Relaxed surfaces of Mg25Al2O28 (R-3m)

Miller indices refer to the conventional cell with roughly a = 5.9 Å, c = 50.9 Å. A slab's termination, or an adsorbate's site, needn't be the most stable one. Unless it was free, the lattice is the bulk crystal's, which may come from another functional.

A (10-17) slab (6 Al, 75 Mg and 84 O atoms), relaxed in r2SCAN with the first 55 atoms held:
165
Lattice="5.9182 0 0 -2.9591 20.9198 0 0 0 25.9039" pbc="T T F"
Al 0 10.469 11.365
O 0 12.125 12.177
O 2.959 12.267 12.195
O 2.959 15.195 12.225
Mg -1.461 16.665 12.241
Mg 1.461 16.665 12.241
O 0 0.205 12.27
O 2.959 0.205 12.27
Mg 1.479 1.694 12.275
Mg 4.44 1.694 12.275
O 0 3.177 12.281
O 2.959 3.18 12.288
Mg 1.498 4.665 12.299
Mg 4.42 4.665 12.299
O 0 6.135 12.315
O 2.959 6.209 12.251
Mg 1.462 7.717 12.254
Mg 4.456 7.717 12.254
O 0 9.063 12.345
Mg -1.497 13.613 12.286
Mg 1.497 13.613 12.286
O 0 15.121 12.289
O 0 18.15 12.252
O 2.959 18.152 12.259
Mg -1.481 19.636 12.266
Mg 1.481 19.636 12.266
O 2.959 9.205 12.364
Al 2.959 10.86 13.175
Mg 2.959 15.357 14.207
Mg 0 9.164 14.332
O 1.563 10.587 14.348
O 4.355 10.587 14.348
O -1.471 16.669 14.34
O 1.471 16.669 14.34
Mg 0 0.192 14.361
Mg 2.959 0.182 14.37
O 1.48 1.67 14.373
O 4.439 1.67 14.373
Mg 2.959 3.148 14.384
Mg 0 3.158 14.376
O 1.485 4.639 14.382
O 4.433 4.639 14.382
Mg 0 6.137 14.383
Mg 2.959 6.112 14.375
O 1.471 7.591 14.406
O 4.447 7.591 14.406
Mg 0 12.13 14.373
O -1.563 13.673 14.398
O 1.563 13.673 14.398
Mg 0 15.095 14.413
Mg 0 18.122 14.362
Mg 2.959 18.148 14.37
O -1.485 19.621 14.363
O 1.485 19.621 14.363
Mg 2.959 8.903 14.539
O 0.001 8.956 7.935
O 0 0.261 8.015
O 2.959 0.262 8.015
O 0 3.284 8.017
O 2.959 3.288 8.021
O 0 12.158 7.988
Mg -1.501 13.726 8.031
Mg 1.502 13.726 8.031
O 0 15.169 7.985
O 2.96 15.172 7.964
O 0 18.178 8.003
O 2.959 18.174 8.008
Mg 1.479 1.712 8.081
Mg 4.439 1.713 8.081
Mg 1.476 4.684 8.126
Mg 4.442 4.683 8.127
O -0.001 6.395 8.145
O 2.958 6.439 8.054
O 2.959 12.099 8.059
Mg -1.477 16.691 8.054
Mg 1.478 16.691 8.054
Mg -1.481 19.661 8.069
Mg 1.481 19.661 8.069
O 2.96 9.045 8.184
Mg -1.444 10.704 8.171
Mg 1.443 10.704 8.171
Al 1.447 7.754 8.366
Al 4.472 7.754 8.366
Mg 0 12.444 10.029
O 1.48 1.735 10.139
O 4.438 1.735 10.139
O 1.481 4.711 10.148
O 4.436 4.711 10.148
O 1.542 7.627 10.141
O 4.376 7.627 10.141
O -1.494 13.721 10.092
O 1.495 13.721 10.092
O -1.474 16.676 10.119
O 1.474 16.676 10.119
O -1.48 19.664 10.131
O 1.48 19.664 10.131
Mg 0 0.215 10.179
Mg 2.959 0.214 10.179
Mg 0 3.194 10.205
Mg 2.959 3.185 10.197
O -1.391 10.725 10.182
O 1.392 10.725 10.182
Mg 2.959 12.199 10.224
Mg 0 15.222 10.175
Mg 2.959 15.199 10.166
Mg 0 18.176 10.16
Mg 2.959 18.167 10.171
Mg 0 6.205 10.297
Mg 2.959 6.161 10.254
Mg 2.959 9.293 10.379
Al 2.959 13.41 15.594
O 2.959 15.054 16.314
O 0 0.186 16.445
O 2.959 0.179 16.446
O 0 9.124 16.438
O 0 15.181 16.387
O 0 18.108 16.426
O 2.959 18.122 16.394
Mg 1.48 1.628 16.509
Mg 4.439 1.628 16.509
O 2.959 3.148 16.461
O 0 3.153 16.458
Mg 1.481 4.618 16.515
Mg 4.437 4.618 16.515
O 0 6.113 16.476
O 2.959 6.11 16.469
Mg 1.464 7.6 16.537
Mg 4.454 7.6 16.537
O 2.959 9.057 16.514
Mg -1.473 10.669 16.501
Mg 1.473 10.669 16.501
O 2.959 11.96 16.504
O 0 12.113 16.502
Mg -1.466 16.561 16.531
Mg 1.466 16.561 16.531
Mg -1.474 19.554 16.509
Mg 1.474 19.554 16.509
Al 0 13.8 17.425
Mg 2.959 12.151 18.474
O -1.4 13.437 18.518
O 1.4 13.437 18.519
Mg 2.959 15.147 18.483
O -1.586 16.676 18.517
O 1.586 16.676 18.517
Mg 0 0.13 18.563
Mg 2.959 0.096 18.567
O 1.479 1.661 18.597
O 4.439 1.661 18.597
Mg 0 3.11 18.573
Mg 2.959 3.106 18.576
O 1.48 4.617 18.61
O 4.438 4.617 18.61
Mg 0 6.083 18.592
Mg 2.959 6.095 18.58
O 1.473 7.568 18.614
O 4.446 7.568 18.614
Mg 0 9.046 18.565
Mg 2.959 9.09 18.595
Mg 0 17.883 18.576
Mg 2.959 18.1 18.55
O -1.485 19.622 18.581
O 1.485 19.622 18.581
O -1.477 10.506 18.657
O 1.477 10.506 18.657
Mg 0 11.856 18.852

A (10-14) slab (6 Al, 75 Mg and 84 O atoms), relaxed in r2SCAN:
165
Lattice="5.9182 0 0 0 18.4748 0 0 0 28.6054" pbc="T T F"
O 1.484 4.945 7.021
O 2.937 15.418 7.44
Mg 0.145 6.215 7.491
Mg 2.828 6.21 7.489
Mg 4.416 16.699 7.647
O 4.447 7.41 7.717
Mg 1.433 16.622 7.738
O 5.847 15.466 7.758
O 1.491 7.643 7.86
O 2.935 18.182 8.077
Mg 0.025 8.968 8.229
Mg 2.978 8.952 8.221
O 5.89 18.18 8.172
Mg 1.442 1.098 8.446
Mg 4.436 1.099 8.46
O 4.468 10.327 8.519
O 1.5 10.397 8.54
O 2.964 2.523 8.804
O 5.891 2.538 8.798
Mg 1.476 3.964 8.758
Al 3.203 14.458 8.822
Mg 0.049 11.807 8.871
Mg 3.002 11.701 8.957
Mg 4.43 3.898 9.212
O 4.457 13.174 9.184
O 1.723 13.302 9.229
O 3.005 5.471 9.417
O 5.885 5.472 9.42
Mg 0.111 14.722 9.503
Mg 4.449 6.9 9.844
Mg 1.49 6.929 9.878
O 4.046 15.849 9.95
Mg 2.919 17.786 10.023
O 1.508 16.18 10.075
O 0.006 8.379 10.218
O 2.986 8.371 10.212
Mg 0.01 17.598 10.194
O 1.465 0.608 10.526
O 4.416 0.564 10.521
Mg 1.498 9.833 10.596
Mg 4.465 9.827 10.599
Mg 0.015 2.046 10.833
Mg 2.922 2.051 10.846
O 2.989 11.242 10.949
O 0.029 11.311 10.909
O 1.483 3.506 11.209
O 4.43 3.499 11.198
Mg 1.502 12.757 11.298
Mg 4.454 12.784 11.299
Al 2.794 15.67 11.255
Mg 0.023 4.929 11.503
Mg 2.944 4.937 11.498
O 2.942 14.025 11.719
O 0.009 14.165 11.726
O 1.489 6.405 11.869
O 4.448 6.398 11.876
O 5.863 17.188 12.178
Mg 0.007 7.84 12.26
Mg 2.978 7.848 12.258
O 2.927 17.106 12.282
Mg 1.425 0.025 12.585
Mg 4.43 0.035 12.576
O 1.49 9.285 12.61
O 4.457 9.287 12.616
O 2.948 1.505 12.924
O 5.908 1.575 12.872
Al 5.869 15.608 12.857
Mg 0.012 10.711 12.977
Mg 2.973 10.74 12.983
Mg 1.497 3.017 13.207
Mg 4.421 3.012 13.211
O 1.489 12.132 13.347
O 4.442 12.138 13.342
O 0.006 4.465 13.578
O 2.966 4.464 13.575
Mg 2.954 13.666 13.661
Mg 0.006 13.399 13.768
Mg 1.489 5.893 13.934
Mg 4.449 5.891 13.925
O 1.367 15.084 13.93
O 4.498 15.072 13.943
O 0.013 7.342 14.303
O 2.969 7.342 14.303
Mg 2.937 16.579 14.303
Mg 1.489 8.79 14.672
Mg 4.449 8.792 14.681
O 1.367 18.074 14.675
O 4.498 18.086 14.662
Mg 0.006 1.285 14.837
Mg 2.954 1.017 14.944
O 0.006 10.218 15.027
O 2.966 10.219 15.031
O 4.442 2.545 15.263
O 1.489 2.551 15.258
Mg 1.497 11.666 15.398
Mg 4.421 11.671 15.395
Mg 2.973 3.943 15.623
Mg 0.012 3.972 15.628
O 5.908 13.108 15.734
O 2.948 13.178 15.682
Al 5.869 17.55 15.748
O 1.49 5.398 15.996
O 4.457 5.396 15.989
Mg 4.43 14.648 16.03
Mg 1.425 14.658 16.021
Mg 0.007 6.843 16.346
Mg 2.978 6.835 16.348
O 2.927 16.052 16.324
O 5.863 15.97 16.428
O 1.489 8.278 16.737
O 4.448 8.285 16.729
O 0.009 0.518 16.88
O 2.942 0.658 16.887
Mg 2.944 9.746 17.108
Mg 0.023 9.754 17.103
Mg 1.502 1.926 17.308
Mg 4.454 1.899 17.306
O 1.483 11.177 17.397
O 4.43 11.184 17.407
Al 2.794 17.488 17.35
O 0.029 3.372 17.697
O 2.989 3.441 17.657
Mg 0.015 12.637 17.772
Mg 2.922 12.632 17.76
Mg 1.498 4.85 18.01
Mg 4.465 4.856 18.006
O 1.465 14.075 18.079
O 4.416 14.119 18.084
O 0.006 6.305 18.388
O 2.986 6.312 18.393
Mg 0.01 15.56 18.411
O 1.508 16.978 18.531
Mg 2.919 15.372 18.583
Mg 1.49 7.754 18.728
O 4.046 17.309 18.656
Mg 4.449 7.783 18.761
Mg 0.111 18.436 19.103
O 3.005 9.212 19.188
O 5.885 9.211 19.185
O 1.723 1.381 19.376
O 4.457 1.509 19.422
Mg 4.43 10.785 19.394
Mg 3.002 2.982 19.648
Mg 0.049 2.876 19.735
Al 3.203 0.225 19.784
Mg 1.476 10.719 19.848
O 5.891 12.145 19.807
O 2.964 12.16 19.802
O 1.5 4.287 20.065
O 4.468 4.356 20.087
Mg 4.436 13.585 20.145
Mg 1.442 13.585 20.159
Mg 0.025 5.715 20.377
Mg 2.978 5.731 20.385
O 5.89 14.978 20.434
O 2.935 14.976 20.528
O 1.491 7.041 20.745
O 5.847 17.692 20.848
O 4.447 7.273 20.889
Mg 1.433 16.535 20.868
Mg 4.416 16.459 20.958
Mg 0.145 8.468 21.115
Mg 2.828 8.473 21.116
O 2.937 17.739 21.165
O 1.484 9.738 21.584

A (1 0 -1 10) slab (6 Al, 75 Mg and 84 O atoms), relaxed in r2SCAN:
165
Lattice="5.9182 0 0 0 24.2177 0 0 0 25.2178" pbc="T T F"
O 1.492 16.001 6.969
Mg 0.142 14.72 7.351
Mg 2.826 14.706 7.378
O 2.96 2.566 7.47
O 4.448 13.496 7.516
Mg 1.511 1.358 7.73
Mg 4.411 1.359 7.73
O 1.472 13.265 7.651
O 0 2.919 7.782
Mg 2.946 11.911 7.921
Mg 5.912 11.953 7.961
O 2.962 24.011 7.989
O 0.002 24.138 7.95
O 1.483 10.49 8.101
O 4.431 10.541 8.08
Mg 5.906 9.197 8.153
Mg 1.49 22.643 8.222
Mg 4.433 22.642 8.221
Al 5.917 4.567 8.268
O 0.003 21.191 8.425
O 2.961 21.158 8.437
Mg 2.943 9.058 8.564
Mg 1.482 19.749 8.7
Mg 4.441 19.744 8.7
O 1.381 7.687 8.764
O 4.52 7.707 8.758
Mg 1.486 16.865 8.772
O 2.977 18.276 8.918
O 5.907 18.28 8.92
O 1.465 4.78 9.215
O 4.451 4.791 9.21
Mg 2.955 6.319 9.18
Mg 4.441 16.89 9.246
Mg 2.961 3.217 9.281
O 3 15.304 9.34
O 5.884 15.302 9.328
Mg 1.457 13.836 9.689
Mg 4.455 13.865 9.657
Mg 0.004 2.794 9.815
O 1.508 1.63 9.88
O 4.415 1.632 9.881
O 2.973 12.368 9.917
Mg 2.962 0.207 10.038
Al 5.911 7.623 9.975
O 5.906 12.313 9.996
Mg 0.002 0.14 10.057
Mg 1.477 10.821 10.294
Mg 4.429 10.83 10.301
O 1.478 22.96 10.308
O 4.445 22.961 10.309
O 5.91 9.382 10.493
O 2.956 9.505 10.477
Mg 0 21.507 10.53
Mg 2.964 21.517 10.525
O 1.479 20.06 10.769
O 4.443 20.052 10.772
Mg 0.027 18.596 11.001
Mg 2.937 18.607 10.981
O 5.916 6.387 11.178
O 2.956 6.547 11.219
Mg 1.465 5.019 11.345
O 1.487 17.12 11.275
O 4.436 17.117 11.26
Mg 4.452 5.015 11.352
Mg 0.02 15.692 11.479
Mg 2.942 15.711 11.478
O 0 3.517 11.639
O 2.96 3.586 11.577
Al 2.953 8.314 11.714
O 1.469 14.213 11.709
O 4.456 14.221 11.718
Mg 2.97 12.912 11.838
Mg 1.528 2.017 11.91
Mg 4.394 2.017 11.909
O 0.002 0.577 12.141
Mg 5.913 12.691 12.097
O 2.962 0.568 12.161
O 1.554 11.273 12.327
O 4.356 11.273 12.333
Mg 1.482 23.319 12.374
Mg 4.441 23.324 12.381
Mg 5.912 9.755 12.609
O 0.003 21.864 12.609
O 2.961 21.864 12.609
Mg 1.482 20.409 12.844
Mg 4.441 20.404 12.837
O 1.554 8.236 12.891
O 4.356 8.237 12.885
Mg 5.913 6.819 13.121
O 0.002 18.932 13.077
O 2.962 18.942 13.057
Mg 1.528 17.493 13.308
Mg 4.394 17.493 13.308
Mg 2.97 6.598 13.38
O 1.469 5.297 13.508
O 4.456 5.289 13.499
Al 2.953 11.196 13.504
O 2.96 15.923 13.64
O 0 15.992 13.579
Mg 0.02 3.818 13.739
Mg 2.942 3.799 13.74
O 1.487 2.39 13.943
Mg 1.465 14.491 13.873
Mg 4.452 14.495 13.865
O 4.436 2.393 13.958
O 2.956 12.962 13.998
O 5.916 13.123 14.04
Mg 0.027 0.914 14.217
Mg 2.937 0.903 14.237
O 1.479 23.668 14.449
O 4.443 23.676 14.446
O 2.956 10.005 14.741
O 5.91 10.128 14.725
Mg 0 22.221 14.688
Mg 2.964 22.21 14.693
Mg 1.477 8.689 14.924
Mg 4.429 8.68 14.917
O 1.478 20.767 14.909
O 4.445 20.767 14.909
O 5.906 7.197 15.222
Al 5.911 11.887 15.243
Mg 2.962 19.303 15.18
Mg 0.002 19.37 15.161
O 2.973 7.142 15.301
O 1.508 17.88 15.338
O 4.415 17.878 15.337
Mg 0.004 16.715 15.403
Mg 1.457 5.674 15.529
Mg 4.455 5.645 15.56
O 3 4.206 15.878
O 5.884 4.207 15.89
Mg 2.961 16.292 15.937
Mg 4.441 2.62 15.972
Mg 2.955 13.191 16.038
O 1.465 14.73 16.003
O 4.451 14.719 16.008
O 2.977 1.234 16.3
O 5.907 1.23 16.298
Mg 1.486 2.645 16.446
O 1.381 11.823 16.454
O 4.52 11.803 16.459
Mg 1.482 23.978 16.518
Mg 4.441 23.983 16.518
Mg 2.943 10.452 16.653
O 0.003 22.536 16.793
O 2.961 22.57 16.781
Al 5.917 14.943 16.949
Mg 1.49 21.085 16.996
Mg 4.433 21.085 16.997
O 1.483 9.02 17.117
O 4.431 8.969 17.138
Mg 5.906 10.313 17.065
O 2.962 19.717 17.229
Mg 2.946 7.599 17.297
Mg 5.912 7.557 17.257
O 0.002 19.589 17.268
O 0 16.59 17.436
Mg 1.511 18.152 17.487
Mg 4.411 18.151 17.488
O 1.472 6.245 17.567
O 4.448 6.014 17.702
O 2.96 16.944 17.748
Mg 2.826 4.804 17.84
Mg 0.142 4.79 17.867
O 1.492 3.509 18.249
